Relaxed structures from a DFT study of interstitial Cu at the prismatic stacking fault on (11-20) in GaN (P63mc)

They can include metastable forms and reference structures, such as a clean host or a free molecule. Learned potentials proposed many of the starting structures, and made any amorphous part.

A guest at one site (CuGa120N120, charge +1), relaxed in r2SCAN:
241
Lattice="10.3685 0 0 0 11.0286 0 -2.5921 0 24.0629" pbc="T T T"
Ga 10.276 0.796 0.732
N 3.238 0.913 0.732
Ga 5.197 0.914 0.732
N 8.369 0.91 0.732
Cu 1.218 2.756 0.732
N 5.812 4.602 0.732
Ga 7.762 4.61 0.732
N 0.618 4.653 0.732
Ga 2.667 4.674 0.732
N 8.404 6.443 0.732
Ga -0.018 6.48 0.732
N 3.245 6.483 0.732
Ga 5.201 6.455 0.732
N 0.635 10.068 0.732
Ga 2.592 10.103 0.732
N 5.808 10.1 0.732
Ga 7.749 10.084 0.732
N 5.812 1.835 2.332
Ga 7.762 1.832 2.341
N 3.238 3.686 2.336
Ga 5.198 3.682 2.335
N 8.37 3.685 2.336
N 0.635 7.352 2.336
Ga 2.587 7.367 2.341
N 5.819 7.356 2.332
Ga 7.769 7.355 2.336
Ga -0.008 9.181 2.347
N 3.223 9.201 2.332
Ga 5.176 9.192 2.334
N 8.41 9.193 2.328
N 0.617 1.808 2.378
Ga 2.667 1.802 2.397
Ga -0.09 3.738 2.438
Ga 5.202 0.91 3.942
N 8.406 0.919 3.926
Ga 2.594 4.603 3.936
N 5.81 4.599 3.928
Ga 7.751 4.61 3.948
N 3.223 6.44 3.921
Ga 5.176 6.439 3.928
N 8.41 6.438 3.923
Ga -0.007 6.451 3.942
N 0.635 10.101 3.93
Ga 2.588 10.098 3.939
N 5.822 10.103 3.922
Ga 7.772 10.105 3.929
Ga -0.016 0.897 3.97
N 3.247 0.902 3.961
N 0.637 4.612 3.959
N 0.637 1.836 5.529
Ga 2.589 1.843 5.542
N 5.824 1.839 5.522
Ga 7.773 1.844 5.528
Ga -0.005 3.673 5.548
N 3.225 3.679 5.519
Ga 5.178 3.674 5.526
N 8.412 3.681 5.517
N 5.82 7.349 5.515
N 0.638 7.353 5.525
Ga 2.591 7.355 5.527
Ga 7.772 7.358 5.524
Ga -0.003 9.185 5.533
N 3.23 9.19 5.522
Ga 5.183 9.186 5.523
N 8.414 9.194 5.516
Ga -0.004 0.905 7.121
N 3.232 0.926 7.115
Ga 5.182 0.907 7.112
N 8.416 0.927 7.108
N 0.639 4.59 7.118
Ga 2.589 4.609 7.113
N 5.821 4.588 7.106
Ga 7.771 4.609 7.112
Ga -0.005 6.422 7.113
N 3.231 6.44 7.107
Ga 5.181 6.422 7.107
N 8.414 6.441 7.105
N 0.64 10.103 7.11
Ga 2.59 10.121 7.111
N 5.823 10.102 7.105
Ga 7.772 10.122 7.108
N 0.652 1.835 8.693
N 5.836 1.835 8.688
Ga 2.595 1.858 8.713
Ga 7.778 1.858 8.708
Ga 0.001 3.657 8.715
N 3.244 3.68 8.689
Ga 5.186 3.657 8.708
N 8.427 3.681 8.687
N 0.651 7.349 8.689
N 5.835 7.349 8.685
Ga 2.595 7.372 8.707
Ga 7.778 7.373 8.706
Ga 0.002 9.171 8.709
N 3.244 9.194 8.688
Ga 5.187 9.171 8.706
N 8.428 9.195 8.685
Ga 0.01 0.933 10.255
Ga 5.195 0.934 10.252
N 3.255 0.974 10.255
N 8.438 0.974 10.252
N 0.663 4.541 10.256
N 5.846 4.541 10.252
Ga 2.603 4.582 10.253
Ga 7.786 4.582 10.251
Ga 0.011 6.449 10.253
Ga 5.195 6.449 10.251
N 3.254 6.49 10.253
N 8.438 6.49 10.251
N 0.662 10.054 10.253
Ga 2.603 10.094 10.253
N 5.846 10.054 10.252
Ga 7.787 10.094 10.25
Ga 2.604 0.933 12.102
Ga 7.787 0.933 12.099
N 0.663 0.974 12.097
N 5.847 0.974 12.096
N 3.255 4.541 12.096
N 8.439 4.541 12.094
Ga 0.011 4.582 12.102
Ga 5.195 4.582 12.1
Ga 2.603 6.449 12.101
Ga 7.787 6.449 12.099
N 0.662 6.491 12.097
N 5.846 6.49 12.095
Ga 0.011 10.094 12.101
N 3.255 10.053 12.097
Ga 5.196 10.094 12.1
N 8.439 10.054 12.095
Ga 0.004 1.858 13.643
Ga 5.188 1.858 13.644
Ga 2.596 3.657 13.645
Ga 7.78 3.657 13.641
Ga 0.004 7.372 13.645
Ga 5.188 7.372 13.645
Ga 2.596 9.171 13.646
Ga 7.78 9.171 13.643
N 3.245 1.835 13.661
N 8.429 1.835 13.658
N 0.653 3.68 13.661
N 5.837 3.681 13.66
N 3.245 7.349 13.662
N 8.429 7.349 13.66
N 0.653 9.194 13.661
N 5.837 9.195 13.661
N 0.642 0.926 15.237
Ga 2.592 0.907 15.241
N 5.826 0.926 15.239
Ga 7.775 0.907 15.237
Ga -0.001 4.608 15.241
N 3.233 4.589 15.24
Ga 5.183 4.608 15.241
N 8.418 4.589 15.236
N 0.641 6.441 15.241
Ga 2.591 6.422 15.243
N 5.825 6.441 15.241
Ga 7.775 6.422 15.24
Ga -0.001 10.122 15.241
N 3.234 10.102 15.241
Ga 5.183 10.122 15.242
N 8.418 10.103 15.238
Ga 0.001 1.842 16.819
N 3.233 1.836 16.828
Ga 5.185 1.842 16.823
N 8.417 1.837 16.822
N 0.641 3.678 16.827
Ga 2.593 3.673 16.824
N 5.824 3.679 16.828
Ga 7.776 3.673 16.816
Ga 0.001 7.356 16.824
N 3.232 7.35 16.83
Ga 5.185 7.357 16.825
N 8.417 7.351 16.826
N 0.641 9.192 16.828
Ga 2.593 9.187 16.826
N 5.825 9.193 16.83
Ga 7.777 9.187 16.822
N 0.64 0.919 18.412
Ga 2.592 0.917 18.411
N 5.824 0.92 18.419
Ga 7.775 0.916 18.401
N -1.953 4.597 18.409
Ga -0.001 4.599 18.409
N 3.229 4.595 18.42
Ga 5.181 4.599 18.41
N 0.639 6.433 18.42
Ga 2.591 6.432 18.415
N 5.822 6.435 18.421
Ga 7.774 6.433 18.409
N -1.952 10.11 18.416
Ga 0 10.11 18.411
N 3.231 10.109 18.422
Ga 5.183 10.112 18.414
N -1.955 1.839 19.998
Ga -0.003 1.841 19.985
N 3.232 1.841 20.006
Ga 5.181 1.841 19.998
N 0.633 3.677 20.009
Ga 2.586 3.676 20.001
N 5.82 3.679 20.01
Ga 7.771 3.676 19.979
N -1.954 7.355 20.003
Ga -0.001 7.352 20
N 3.228 7.352 20.012
Ga 5.179 7.356 20.003
N 0.638 9.187 20.006
Ga 2.591 9.189 20.004
N 5.822 9.191 20.011
Ga 7.773 9.188 19.994
N 0.655 0.901 21.565
Ga 2.61 0.912 21.584
N 5.814 0.918 21.6
Ga 7.761 0.898 21.557
N -1.955 4.613 21.568
Ga 0.002 4.602 21.591
N 3.218 4.6 21.598
Ga 5.159 4.609 21.578
N 0.632 6.439 21.605
Ga 2.584 6.44 21.598
N 5.818 6.437 21.604
Ga 7.769 6.452 21.585
N -1.957 10.102 21.596
Ga -0.004 10.097 21.588
N 3.23 10.104 21.604
Ga 5.18 10.104 21.597
N -1.975 1.808 23.149
Ga 0.075 1.801 23.13
Ga 7.687 3.739 23.089
N 3.22 1.835 23.195
Ga 5.17 1.832 23.185
N 0.646 3.685 23.191
Ga 2.606 3.682 23.191
N 5.778 3.685 23.19
N -1.958 7.352 23.19
Ga -0.005 7.366 23.186
N 3.227 7.356 23.194
Ga 5.177 7.355 23.19
N 0.631 9.2 23.195
Ga 2.584 9.192 23.192
N 5.818 9.193 23.199
Ga 7.768 9.181 23.179

A guest at one site (CuGa120N120, charge +1), relaxed in r2SCAN:
241
Lattice="10.3685 0 0 0 11.0286 0 -2.5921 0 24.0629" pbc="T T T"
Ga 0.004 0.919 0.735
N 3.236 0.919 0.734
Ga 5.188 0.919 0.733
N 8.421 0.919 0.732
N 0.644 4.597 0.736
Ga 2.597 4.597 0.736
N 5.828 4.598 0.734
Ga 7.78 4.598 0.734
Ga 0.004 6.434 0.737
N 3.236 6.434 0.736
Ga 5.189 6.434 0.736
N 8.42 6.434 0.736
N 0.644 10.111 0.733
Ga 2.597 10.111 0.734
N 5.828 10.111 0.734
Ga 7.781 10.111 0.734
N 0.644 1.841 2.324
Ga 2.596 1.841 2.321
N 5.828 1.841 2.321
Ga 7.78 1.842 2.318
Ga 0.004 3.677 2.324
N 3.236 3.678 2.326
Ga 5.188 3.678 2.323
N 8.42 3.678 2.324
N 0.644 7.354 2.327
Ga 2.597 7.355 2.325
N 5.828 7.355 2.327
Ga 7.781 7.356 2.325
Ga 0.004 9.191 2.322
N 3.236 9.192 2.325
Ga 5.189 9.192 2.324
N 8.42 9.192 2.325
Ga 0.004 0.92 3.91
N 3.235 0.922 3.913
Ga 5.187 0.921 3.906
N 8.42 0.922 3.908
N 0.643 4.597 3.915
Ga 2.596 4.6 3.912
N 5.827 4.599 3.914
Ga 7.779 4.602 3.908
Ga 0.004 6.434 3.914
N 3.236 6.437 3.918
Ga 5.188 6.436 3.914
N 8.42 6.438 3.918
N 0.644 10.111 3.913
Ga 2.596 10.114 3.911
N 5.827 10.112 3.916
Ga 7.78 10.114 3.911
N 0.641 1.839 5.506
Ga 2.593 1.846 5.496
N 5.826 1.843 5.499
Ga 7.778 1.848 5.485
Ga 0.002 3.677 5.5
N 3.233 3.683 5.508
Ga 5.185 3.681 5.5
N 8.417 3.685 5.504
N 0.643 7.352 5.509
Ga 2.596 7.359 5.504
N 5.827 7.355 5.511
Ga 7.78 7.361 5.504
Ga 0.004 9.188 5.497
N 3.236 9.196 5.506
Ga 5.188 9.191 5.502
N 8.419 9.197 5.507
Ga 0.001 0.906 7.081
N 3.228 0.93 7.093
Ga 5.177 0.91 7.068
N 8.42 0.923 7.074
N 0.639 4.591 7.097
Ga 2.589 4.615 7.085
N 5.823 4.599 7.096
Ga 7.773 4.623 7.076
Ga -0.001 6.426 7.089
N 3.234 6.447 7.102
Ga 5.185 6.434 7.092
N 8.417 6.456 7.108
N 0.643 10.102 7.091
Ga 2.594 10.121 7.084
N 5.826 10.108 7.099
Ga 7.775 10.12 7.088
Ga 7.773 1.864 8.624
N 0.632 1.831 8.682
N 5.831 1.844 8.656
Ga 2.573 1.865 8.671
Ga -0.002 3.659 8.682
N 3.235 3.683 8.676
Ga 5.177 3.668 8.677
N 8.422 3.68 8.661
N 0.649 7.351 8.684
Ga 2.596 7.375 8.692
N 5.841 7.356 8.692
Ga 7.786 7.392 8.703
Ga -0.002 9.173 8.673
N 3.26 9.195 8.674
Ga 5.202 9.18 8.693
N 8.422 9.228 8.699
Ga 5.133 0.944 10.181
N 3.217 0.984 10.233
N 8.429 1.018 10.229
N 0.655 4.532 10.244
N 5.833 4.533 10.246
Ga 2.598 4.579 10.238
Ga 7.77 4.593 10.2
Ga 0.01 6.442 10.237
Ga 5.186 6.451 10.242
N 8.436 6.468 10.247
N 0.695 10.067 10.203
Ga 2.631 10.106 10.221
Ga 0.029 0.937 10.262
N 3.245 6.491 10.252
N 5.846 10.097 10.255
Ga 7.79 10.114 10.294
Ga 7.581 1.568 11.824
N 5.768 1.122 12.035
N 8.556 9.608 11.98
Ga 0.114 9.92 12.018
N 0.66 0.94 12.103
Ga 2.604 0.936 12.096
N 3.248 4.535 12.093
N 8.418 4.461 12.069
Ga 0.004 4.566 12.084
Ga 5.184 4.584 12.095
Ga 2.593 6.44 12.097
Ga 7.787 6.424 12.083
N 0.648 6.476 12.095
N 5.849 6.487 12.093
N 3.271 10.068 12.094
Ga 5.213 10.122 12.084
Cu 8.616 0.069 13.145
Ga 5.171 7.349 13.647
Ga 7.728 8.98 13.642
N 5.819 9.192 13.648
N 3.217 1.839 13.674
Ga 0.063 1.881 13.653
Ga 5.146 1.892 13.673
N 8.419 1.89 13.665
N 0.651 3.7 13.666
Ga 2.595 3.674 13.656
N 5.823 3.704 13.682
Ga 7.758 3.733 13.706
N 8.434 7.22 13.703
Ga 0.011 7.336 13.667
N 3.24 7.332 13.663
N 0.689 9.153 13.673
Ga 2.627 9.165 13.655
N 0.631 0.922 15.249
N 5.796 0.934 15.244
N 8.416 10.079 15.214
Ga 2.587 0.903 15.265
Ga 7.717 0.916 15.324
Ga 0.006 4.601 15.274
N 3.224 4.586 15.258
Ga 5.166 4.617 15.279
N 8.422 4.569 15.292
N 0.643 6.429 15.265
Ga 2.59 6.422 15.265
N 5.818 6.446 15.257
Ga 7.764 6.388 15.308
Ga 0.023 10.1 15.25
N 3.236 10.1 15.251
Ga 5.18 10.115 15.257
N 3.221 1.832 16.844
N 0.636 3.668 16.848
N 5.818 3.676 16.848
N 3.232 7.349 16.844
N 0.641 9.189 16.84
Ga 2.595 9.185 16.849
N 5.829 9.197 16.835
Ga 0.002 1.832 16.853
Ga 5.166 1.845 16.861
N 8.413 1.825 16.857
Ga 2.587 3.671 16.855
Ga 7.769 3.661 16.879
Ga 0.005 7.349 16.855
N 8.418 7.344 16.855
Ga 5.182 7.358 16.854
Ga 7.779 9.175 16.852
N 0.637 0.914 18.436
Ga 2.59 0.913 18.445
N 5.822 0.919 18.433
N -1.952 4.591 18.446
Ga 0.001 4.593 18.447
N 3.23 4.592 18.436
Ga 5.182 4.598 18.448
N 0.641 6.43 18.439
Ga 2.593 6.43 18.443
N 5.824 6.434 18.436
N -1.952 10.103 18.429
Ga 0.002 10.106 18.44
N 3.233 10.106 18.433
Ga 5.184 10.109 18.44
Ga 7.773 0.908 18.459
Ga 7.777 6.429 18.455
N -1.951 1.836 20.03
Ga 0.002 1.836 20.034
N 3.232 1.836 20.025
Ga 5.184 1.838 20.033
N 0.641 3.673 20.028
Ga 2.593 3.674 20.034
N 5.825 3.675 20.028
Ga 7.777 3.673 20.041
N -1.949 7.351 20.032
Ga 0.004 7.35 20.034
N 3.234 7.351 20.026
Ga 5.186 7.353 20.034
N 0.642 9.188 20.024
Ga 2.595 9.188 20.031
N 5.826 9.19 20.022
Ga 7.779 9.185 20.032
N 0.643 0.917 21.617
Ga 2.595 0.917 21.621
N 5.827 0.918 21.615
Ga 7.779 0.916 21.625
N -1.949 4.595 21.621
Ga 0.004 4.595 21.623
N 3.235 4.595 21.617
Ga 5.187 4.596 21.623
N 0.643 6.432 21.619
Ga 2.596 6.432 21.622
N 5.827 6.433 21.618
Ga 7.779 6.432 21.626
N -1.949 10.109 21.614
Ga 0.004 10.109 21.62
N 3.235 10.109 21.615
Ga 5.187 10.109 21.619
N -1.948 1.839 23.208
Ga 0.004 1.839 23.209
N 3.236 1.839 23.205
Ga 5.188 1.839 23.208
N 0.644 3.675 23.209
Ga 2.596 3.676 23.21
N 5.828 3.676 23.208
Ga 7.78 3.675 23.213
N -1.948 7.353 23.209
Ga 0.004 7.353 23.211
N 3.236 7.353 23.208
Ga 5.188 7.354 23.21
N 0.644 9.19 23.206
Ga 2.596 9.19 23.209
N 5.828 9.19 23.206
Ga 7.781 9.19 23.209

A guest at one site (CuGa120N120, charge +1), relaxed in r2SCAN:
241
Lattice="10.3685 0 0 0 11.0286 0 -2.5921 0 24.0629" pbc="T T T"
Ga 0.002 0.918 0.719
N 3.235 0.918 0.728
Ga 5.187 0.919 0.723
N 8.419 0.919 0.728
N 0.643 4.597 0.723
Ga 2.596 4.597 0.721
N 5.827 4.597 0.727
Ga 7.779 4.597 0.721
Ga 0.003 6.433 0.718
N 3.235 6.433 0.725
Ga 5.188 6.433 0.722
N 8.419 6.434 0.726
N 0.643 10.11 0.729
Ga 2.596 10.11 0.724
N 5.827 10.11 0.729
Ga 7.779 10.111 0.725
N 0.641 1.837 2.314
Ga 2.594 1.838 2.311
N 5.824 1.838 2.319
Ga 7.776 1.84 2.31
Ga 0 3.675 2.303
N 3.233 3.674 2.316
Ga 5.185 3.676 2.31
N 8.417 3.676 2.316
N 0.643 7.352 2.312
Ga 2.596 7.352 2.31
N 5.826 7.353 2.318
Ga 7.778 7.354 2.31
Ga 0.002 9.187 2.311
N 3.234 9.189 2.32
Ga 5.187 9.189 2.313
N 8.418 9.191 2.322
Ga -0.003 0.909 3.885
N 3.229 0.916 3.908
Ga 5.182 0.915 3.899
N 8.414 0.92 3.911
N 0.64 4.592 3.898
Ga 2.593 4.594 3.897
N 5.822 4.594 3.908
Ga 7.774 4.599 3.896
Ga 0 6.43 3.889
N 3.233 6.431 3.905
Ga 5.185 6.432 3.901
N 8.417 6.436 3.908
N 0.64 10.104 3.915
Ga 2.594 10.108 3.904
N 5.825 10.108 3.911
Ga 7.776 10.111 3.904
N 0.636 1.826 5.487
Ga 2.594 1.833 5.491
N 5.813 1.834 5.499
Ga 7.758 1.846 5.483
Ga -0.008 3.663 5.465
N 3.228 3.669 5.496
Ga 5.179 3.673 5.489
N 8.411 3.678 5.496
N 0.642 7.346 5.489
Ga 2.597 7.35 5.489
N 5.824 7.351 5.5
Ga 7.774 7.359 5.49
Ga 0.003 9.177 5.492
N 3.233 9.19 5.504
Ga 5.187 9.186 5.495
N 8.421 9.198 5.509
Ga -0.06 0.918 7.02
Ga -0.012 6.39 7.036
N 3.223 0.924 7.095
Ga 5.179 0.905 7.079
N 8.388 0.935 7.1
N 0.646 4.57 7.052
Ga 2.598 4.603 7.07
N 5.816 4.588 7.086
Ga 7.758 4.618 7.065
N 3.235 6.43 7.079
Ga 5.182 6.424 7.079
N 8.41 6.448 7.087
N 0.64 10.081 7.13
Ga 2.615 10.102 7.094
N 5.828 10.102 7.093
Ga 7.772 10.116 7.087
Ga -0.019 3.735 8.638
N 0.658 7.222 8.641
N 5.809 1.84 8.67
N 0.643 1.891 8.679
Ga 2.655 1.883 8.691
Ga 7.738 1.893 8.671
N 3.243 3.702 8.678
Ga 5.187 3.676 8.688
N 8.415 3.706 8.662
Ga 2.603 7.337 8.677
N 5.832 7.334 8.681
Ga 7.763 7.35 8.697
Ga -0.048 8.982 8.702
N 3.281 9.155 8.671
Ga 5.22 9.167 8.689
N 8.411 9.194 8.696
Cu 0.841 0.07 9.198
N 3.252 0.941 10.241
Ga 5.196 0.937 10.248
Ga 7.776 4.586 10.248
Ga 5.185 6.441 10.247
N 3.24 6.478 10.249
N 5.863 10.07 10.25
N 8.36 1.123 10.309
N 0.641 4.463 10.275
N 5.84 4.536 10.251
Ga 2.596 4.568 10.26
Ga 0.011 6.426 10.261
N 8.441 6.488 10.251
Ga 2.706 9.922 10.326
Ga 7.805 10.123 10.259
N 0.78 9.61 10.364
Ga -0.195 1.569 10.52
Ga 2.621 0.938 12.082
N 0.653 1.02 12.115
N 5.809 0.986 12.111
N 3.247 4.533 12.1
N 8.425 4.535 12.098
Ga -0.007 4.595 12.144
Ga 5.19 4.58 12.106
Ga 2.602 6.444 12.107
N 0.659 6.47 12.097
N 5.837 6.492 12.092
Ga 7.779 6.453 12.102
Ga 0.014 10.115 12.05
N 3.287 10.068 12.141
Ga 5.223 10.107 12.123
N 8.438 10.099 12.089
Ga 7.725 0.945 12.163
Ga 0.009 7.393 13.641
N 0.645 9.229 13.645
N 3.224 1.832 13.662
N 8.423 1.845 13.687
Ga -0.004 1.865 13.72
Ga 5.165 1.867 13.673
N 0.645 3.682 13.683
Ga 2.59 3.661 13.662
N 5.827 3.685 13.668
Ga 7.769 3.669 13.666
N 3.241 7.353 13.66
Ga 5.188 7.376 13.652
N 8.433 7.358 13.652
Ga 2.59 9.175 13.671
N 5.852 9.197 13.67
Ga 7.794 9.182 13.65
N 3.231 4.593 15.247
N 8.415 4.6 15.248
N 5.826 6.449 15.242
N 0.64 6.458 15.236
N 8.418 10.109 15.245
N 0.643 0.925 15.27
Ga 2.593 0.907 15.263
N 5.82 0.931 15.251
Ga 7.769 0.912 15.275
Ga -0.003 4.624 15.268
Ga 5.181 4.616 15.259
Ga 2.591 6.427 15.256
Ga 7.777 6.435 15.251
Ga -0.001 10.122 15.256
N 3.235 10.104 15.253
Ga 5.186 10.123 15.26
N 3.233 1.841 16.838
Ga 5.186 1.848 16.848
N 8.418 1.844 16.844
N 0.641 3.687 16.84
Ga 2.594 3.679 16.844
N 5.825 3.685 16.836
Ga 7.778 3.682 16.844
Ga 0.004 7.363 16.84
N 3.235 7.353 16.835
Ga 5.188 7.36 16.84
N 8.419 7.356 16.833
N 0.643 9.198 16.836
Ga 2.596 9.19 16.847
N 5.828 9.197 16.838
Ga 7.78 9.192 16.842
Ga 0.002 1.849 16.859
N 0.644 0.924 18.436
Ga 2.596 0.921 18.435
N 5.827 0.924 18.431
Ga 7.779 0.922 18.438
N -1.949 4.601 18.429
Ga 0.003 4.604 18.436
N 3.235 4.599 18.429
Ga 5.188 4.602 18.432
N 0.643 6.44 18.425
Ga 2.596 6.436 18.431
N 5.828 6.439 18.426
Ga 7.78 6.438 18.429
N -1.949 10.114 18.428
Ga 0.004 10.115 18.433
N 3.236 10.113 18.431
Ga 5.188 10.115 18.433
N -1.948 1.843 20.022
Ga 0.004 1.843 20.026
N 3.236 1.842 20.021
Ga 5.188 1.843 20.023
N 0.644 3.68 20.02
Ga 2.596 3.679 20.021
N 5.828 3.68 20.018
Ga 7.78 3.68 20.02
N -1.948 7.357 20.016
Ga 0.004 7.357 20.019
N 3.236 7.356 20.018
Ga 5.189 7.357 20.019
N 0.644 9.194 20.019
Ga 2.596 9.193 20.022
N 5.828 9.194 20.019
Ga 7.781 9.193 20.02
N 0.644 0.92 21.612
Ga 2.597 0.92 21.61
N 5.828 0.921 21.61
Ga 7.78 0.921 21.61
N -1.948 4.599 21.608
Ga 0.004 4.599 21.609
N 3.236 4.599 21.61
Ga 5.188 4.599 21.608
N 0.644 6.436 21.608
Ga 2.597 6.435 21.608
N 5.828 6.436 21.608
Ga 7.781 6.436 21.606
N -1.948 10.113 21.61
Ga 0.004 10.112 21.61
N 3.236 10.112 21.611
Ga 5.189 10.113 21.61
N -1.949 1.84 23.2
Ga 0.004 1.84 23.199
N 3.236 1.84 23.201
Ga 5.188 1.84 23.198
N 0.644 3.677 23.199
Ga 2.596 3.677 23.197
N 5.828 3.677 23.199
Ga 7.78 3.677 23.194
N -1.948 7.355 23.197
Ga 0.004 7.355 23.196
N 3.236 7.355 23.2
Ga 5.188 7.355 23.196
N 0.643 9.191 23.201
Ga 2.596 9.191 23.198
N 5.828 9.192 23.201
Ga 7.78 9.191 23.197

A guest at one site (CuGa120N120, charge +1), relaxed in r2SCAN:
241
Lattice="10.3685 0 0 0 11.0286 0 -2.5921 0 24.0629" pbc="T T T"
Ga 0.002 0.922 0.738
N 3.235 0.922 0.738
Ga 5.187 0.922 0.739
N 8.418 0.922 0.734
N 0.642 4.601 0.734
Ga 2.594 4.601 0.741
N 5.827 4.602 0.738
Ga 7.779 4.601 0.738
Ga 0.002 6.437 0.736
N 3.235 6.437 0.735
Ga 5.187 6.438 0.738
N 8.419 6.437 0.733
N 0.642 10.115 0.732
Ga 2.594 10.114 0.739
N 5.827 10.115 0.734
Ga 7.779 10.115 0.736
N 0.643 1.843 2.323
Ga 2.595 1.844 2.327
N 5.827 1.843 2.325
Ga 7.779 1.844 2.325
Ga 0.003 3.68 2.324
N 3.235 3.68 2.325
Ga 5.188 3.68 2.327
N 8.419 3.68 2.324
N 0.643 7.358 2.322
Ga 2.595 7.358 2.325
N 5.827 7.358 2.324
Ga 7.779 7.358 2.324
Ga 0.003 9.194 2.323
N 3.235 9.194 2.324
Ga 5.187 9.194 2.325
N 8.419 9.195 2.323
Ga 0.003 0.922 3.91
N 3.235 0.924 3.914
Ga 5.187 0.922 3.913
N 8.419 0.924 3.913
N 0.643 4.6 3.911
Ga 2.595 4.602 3.912
N 5.827 4.6 3.914
Ga 7.779 4.602 3.912
Ga 0.003 6.436 3.909
N 3.235 6.438 3.912
Ga 5.188 6.436 3.912
N 8.419 6.438 3.912
N 0.643 10.114 3.91
Ga 2.595 10.116 3.911
N 5.827 10.114 3.913
Ga 7.779 10.116 3.911
N 0.643 1.841 5.5
Ga 2.595 1.847 5.5
N 5.827 1.841 5.504
Ga 7.779 1.846 5.499
Ga 0.003 3.677 5.497
N 3.235 3.683 5.502
Ga 5.188 3.677 5.5
N 8.419 3.682 5.503
N 0.643 7.355 5.5
Ga 2.595 7.361 5.498
N 5.827 7.355 5.503
Ga 7.779 7.36 5.499
Ga 0.003 9.192 5.496
N 3.235 9.198 5.503
Ga 5.187 9.192 5.5
N 8.419 9.197 5.503
Ga -0.002 0.913 7.077
N 3.233 0.933 7.093
Ga 5.183 0.913 7.083
N 8.417 0.932 7.093
N 0.642 4.591 7.088
Ga 2.592 4.612 7.078
N 5.826 4.592 7.092
Ga 7.776 4.611 7.081
Ga -0.001 6.424 7.076
N 3.234 6.444 7.089
Ga 5.184 6.425 7.081
N 8.418 6.444 7.091
N 0.641 10.109 7.088
Ga 2.591 10.129 7.08
N 5.825 10.108 7.092
Ga 7.774 10.127 7.08
N 0.65 1.838 8.668
N 5.833 1.838 8.675
Ga 2.593 1.862 8.682
Ga 7.776 1.861 8.681
Ga 0.002 3.662 8.676
N 3.244 3.684 8.668
Ga 5.188 3.662 8.681
N 8.428 3.684 8.672
N 0.653 7.356 8.66
Ga 2.596 7.381 8.671
N 5.836 7.354 8.669
Ga 7.778 7.375 8.678
Ga 0 9.174 8.669
N 3.244 9.202 8.668
Ga 5.186 9.177 8.679
N 8.426 9.198 8.668
Ga 0.001 0.92 10.206
Ga 5.186 0.932 10.225
N 3.246 0.975 10.237
N 8.43 0.974 10.236
N 0.661 4.556 10.224
Ga 2.602 4.601 10.208
N 5.847 4.551 10.232
Ga 7.785 4.592 10.222
Ga 0.009 6.468 10.215
N 3.251 6.506 10.231
Ga 5.193 6.46 10.226
N 8.436 6.499 10.238
N 0.656 10.045 10.231
Ga 2.598 10.093 10.225
N 5.839 10.053 10.24
Ga 7.78 10.09 10.225
Ga -0.006 4.61 12.048
Ga 2.605 0.928 12.078
Ga 7.757 0.924 12.067
N 0.663 0.961 12.054
N 5.828 0.973 12.082
N 8.428 4.546 12.083
N 3.274 4.564 12.051
Ga 5.215 4.593 12.073
N 0.657 6.506 12.074
Ga 2.6 6.468 12.069
N 5.843 6.5 12.083
Ga 7.782 6.462 12.08
Ga 0.003 10.078 12.068
N 3.244 10.05 12.084
Ga 5.186 10.091 12.082
N 8.431 10.054 12.083
Ga -0.088 1.814 13.527
N 3.248 1.826 13.649
N 8.381 1.832 13.647
Ga 5.198 1.855 13.637
N 0.63 3.717 13.608
Ga 2.663 3.692 13.574
Ga 7.764 3.671 13.629
Ga -0.004 7.385 13.622
Ga 5.18 7.373 13.634
N 0.647 9.201 13.647
Ga 2.59 9.162 13.629
Ga 7.773 9.174 13.633
N 5.824 3.688 13.653
N 3.236 7.342 13.651
N 8.423 7.349 13.655
N 5.832 9.196 13.65
Ga 2.662 0.832 15.248
N 0.619 0.874 15.245
N 5.813 0.925 15.243
Ga 7.761 0.898 15.247
N 3.236 4.595 15.244
Ga 5.194 4.616 15.247
N 8.371 4.601 15.244
Ga 2.591 6.432 15.246
N 0.637 6.486 15.242
N 5.808 6.455 15.242
Ga 7.748 6.452 15.246
Ga -0.019 10.079 15.245
N 3.247 10.056 15.242
Ga 5.2 10.103 15.246
N 8.405 10.097 15.242
Cu 1.222 2.762 15.257
Ga -0.093 4.731 15.251
N 3.239 1.83 16.846
Ga 5.199 1.839 16.846
N 8.37 1.831 16.846
N 5.812 3.687 16.842
N 3.224 7.343 16.841
Ga 5.178 7.358 16.845
N 8.412 7.352 16.837
N 0.636 9.198 16.845
N 5.821 9.194 16.841
Ga 7.771 9.19 16.846
N 0.618 3.715 16.889
Ga 2.671 3.716 16.912
Ga 7.763 3.685 16.853
Ga -0.006 7.369 16.857
Ga 2.589 9.178 16.851
Ga -0.091 1.78 16.951
Ga 2.594 0.916 18.447
N 5.81 0.92 18.44
N -1.962 4.6 18.438
N 0.637 6.447 18.441
Ga 2.589 6.45 18.45
N 5.823 6.445 18.433
Ga 7.773 6.443 18.44
N -1.957 10.109 18.433
N 3.224 10.107 18.432
Ga 5.177 10.108 18.439
N 0.638 0.906 18.472
Ga 7.751 0.909 18.46
Ga -0.015 4.623 18.483
N 3.25 4.618 18.475
Ga 5.204 4.609 18.454
Ga -0.006 10.096 18.453
N -1.956 1.84 20.027
N 3.226 1.842 20.028
Ga 5.179 1.843 20.037
N 0.638 3.68 20.039
N 5.825 3.678 20.032
Ga 7.774 3.678 20.04
N -1.954 7.356 20.026
Ga -0.002 7.36 20.044
N 3.232 7.361 20.031
Ga 5.184 7.359 20.034
N 0.639 9.192 20.034
Ga 2.592 9.195 20.037
N 5.821 9.196 20.025
Ga 7.772 9.192 20.034
Ga -0.005 1.844 20.06
Ga 2.59 3.678 20.054
N 0.64 0.921 21.629
Ga 2.592 0.922 21.629
N 5.822 0.923 21.618
Ga 7.774 0.921 21.627
N -1.952 4.6 21.619
Ga -0.001 4.602 21.637
N 3.233 4.602 21.626
Ga 5.185 4.601 21.628
N 0.641 6.436 21.621
Ga 2.593 6.439 21.627
N 5.824 6.437 21.616
Ga 7.776 6.437 21.623
N -1.954 10.114 21.616
Ga -0.002 10.114 21.629
N 3.232 10.116 21.618
Ga 5.184 10.114 21.623
N -1.951 1.843 23.208
Ga 0.001 1.843 23.221
N 3.234 1.844 23.209
Ga 5.186 1.843 23.214
N 0.642 3.679 23.214
Ga 2.594 3.68 23.219
N 5.826 3.68 23.209
Ga 7.777 3.68 23.214
N -1.951 7.357 23.205
Ga 0.001 7.358 23.215
N 3.234 7.359 23.208
Ga 5.186 7.358 23.212
N 0.641 9.194 23.209
Ga 2.594 9.195 23.213
N 5.825 9.194 23.206
Ga 7.777 9.194 23.211
